Relaxed structures: Ti5Sb3

In Ti5Sb3, one Ti atom in 20 (8-fold site) was replaced by Sc, Hf or W. All runs used one cell of 32 atoms, in which the atoms and the lattice relaxed.

Ti5Sb3 (P63/mcm), spin-polarized, relaxed in r2SCAN:
{"group": "P6_3/mcm", "cell": {"a": 8.043, "c": 5.422}, "sites": [["Sb", "6g", 0, 0.3837, 0.75], ["Ti", "4d", "1/3", "2/3", 0], ["Ti", "6g", 0, 0.257, 0.25]]}

Ti5Sb3 (P63/mcm), spin-polarized, relaxed in PBEsol:
{"group": "P6_3/mcm", "cell": {"a": 7.954, "c": 5.369}, "sites": [["Sb", "6g", 0, 0.3857, 0.75], ["Ti", "4d", "1/3", "2/3", 0], ["Ti", "6g", 0, 0.2531, 0.25]]}

Ti5Sb3 (P63/mcm), spin-polarized, relaxed in HSE06:
{"group": "P6_3/mcm", "cell": {"a": 8.017, "c": 5.384}, "sites": [["Sb", "6g", 0, 0.3842, 0.75], ["Ti", "4d", "1/3", "2/3", 0], ["Ti", "6g", 0, 0.257, 0.25]]}

Sc substituting for Ti (8-fold site) in Ti5Sb3 (P63/mcm), 1 in 20, spin-polarized, relaxed in r2SCAN:
{"group": "P312", "cell": {"a": 8.066, "c": 10.909}, "sites": [["Sb", "6l", 0.3836, 0.001, 0.3756], ["Sb", "6l", 0.3838, 0.0025, 0.8728], ["Sc", "1c", "1/3", "2/3", 0], ["Ti", "1d", "1/3", "2/3", 0.5], ["Ti", "1e", "2/3", "1/3", 0], ["Ti", "1f", "2/3", "1/3", 0.5], ["Ti", "2h", "1/3", "2/3", 0.2555], ["Ti", "2i", "2/3", "1/3", 0.2509], ["Ti", "6l", 0.0004, 0.2577, 0.1261], ["Ti", "6l", 0.0005, 0.258, 0.6241]]}

Sc substituting for Ti (8-fold site) in Ti5Sb3 (P63/mcm), 1 in 20, spin-polarized, relaxed in PBEsol:
{"group": "P312", "cell": {"a": 7.974, "c": 10.789}, "sites": [["Sb", "6l", 0.3846, 0.0006, 0.3759], ["Sb", "6l", 0.3872, 0.0026, 0.8724], ["Sc", "1c", "1/3", "2/3", 0], ["Ti", "1d", "1/3", "2/3", 0.5], ["Ti", "1e", "2/3", "1/3", 0], ["Ti", "1f", "2/3", "1/3", 0.5], ["Ti", "2h", "1/3", "2/3", 0.2549], ["Ti", "2i", "2/3", "1/3", 0.2514], ["Ti", "6l", 0.0002, 0.2555, 0.6253], ["Ti", "6l", 0.0008, 0.2515, 0.1251]]}

Hf substituting for Ti (8-fold site) in Ti5Sb3 (P63/mcm), 1 in 20, spin-polarized, relaxed in r2SCAN:
{"group": "P312", "cell": {"a": 8.072, "c": 10.899}, "sites": [["Hf", "1c", "1/3", "2/3", 0], ["Sb", "6l", 0.3834, 0.0044, 0.8721], ["Sb", "6l", 0.3834, 0.0006, 0.3751], ["Ti", "1d", "1/3", "2/3", 0.5], ["Ti", "1e", "2/3", "1/3", 0], ["Ti", "1f", "2/3", "1/3", 0.5], ["Ti", "2h", "1/3", "2/3", 0.2536], ["Ti", "2i", "2/3", "1/3", 0.2511], ["Ti", "6l", 0.0005, 0.2577, 0.6233], ["Ti", "6l", 0.0023, 0.2613, 0.124]]}

Hf substituting for Ti (8-fold site) in Ti5Sb3 (P63/mcm), 1 in 20, spin-polarized, relaxed in PBEsol:
{"group": "P312", "cell": {"a": 7.982, "c": 10.794}, "sites": [["Hf", "1c", "1/3", "2/3", 0], ["Sb", "6l", 0.3852, 0.0005, 0.3749], ["Sb", "6l", 0.3855, 0.0049, 0.8716], ["Ti", "1d", "1/3", "2/3", 0.5], ["Ti", "1e", "2/3", "1/3", 0], ["Ti", "1f", "2/3", "1/3", 0.5], ["Ti", "2h", "1/3", "2/3", 0.2535], ["Ti", "2i", "2/3", "1/3", 0.2514], ["Ti", "6l", 0.0003, 0.2541, 0.6228], ["Ti", "6l", 0.0026, 0.258, 0.1234]]}

W substituting for Ti (8-fold site) in Ti5Sb3 (P63/mcm), 1 in 20, spin-polarized, relaxed in r2SCAN:
{"group": "P312", "cell": {"a": 8.037, "c": 10.84}, "sites": [["Sb", "6l", 0.0007, 0.3837, 0.3751], ["Sb", "6l", 0.3839, 0.0023, 0.8753], ["Ti", "1d", "1/3", "2/3", 0.5], ["Ti", "1e", "2/3", "1/3", 0], ["Ti", "1f", "2/3", "1/3", 0.5], ["Ti", "2h", "1/3", "2/3", 0.2482], ["Ti", "2i", "2/3", "1/3", 0.2504], ["Ti", "6l", 0.0019, 0.26, 0.1243], ["Ti", "6l", 0.2579, 0.0004, 0.6255], ["W", "1c", "1/3", "2/3", 0]]}

W substituting for Ti (8-fold site) in Ti5Sb3 (P63/mcm), 1 in 20, spin-polarized, relaxed in PBEsol:
{"group": "P312", "cell": {"a": 7.947, "c": 10.741}, "sites": [["Sb", "6l", 0.0005, 0.3865, 0.3748], ["Sb", "6l", 0.3853, 0.0025, 0.8753], ["Ti", "1d", "1/3", "2/3", 0.5], ["Ti", "1e", "2/3", "1/3", 0], ["Ti", "1f", "2/3", "1/3", 0.5], ["Ti", "2h", "1/3", "2/3", 0.2481], ["Ti", "2i", "2/3", "1/3", 0.2502], ["Ti", "6l", 0.0016, 0.2571, 0.1247], ["Ti", "6l", 0.2522, 0.0002, 0.6247], ["W", "1c", "1/3", "2/3", 0]]}
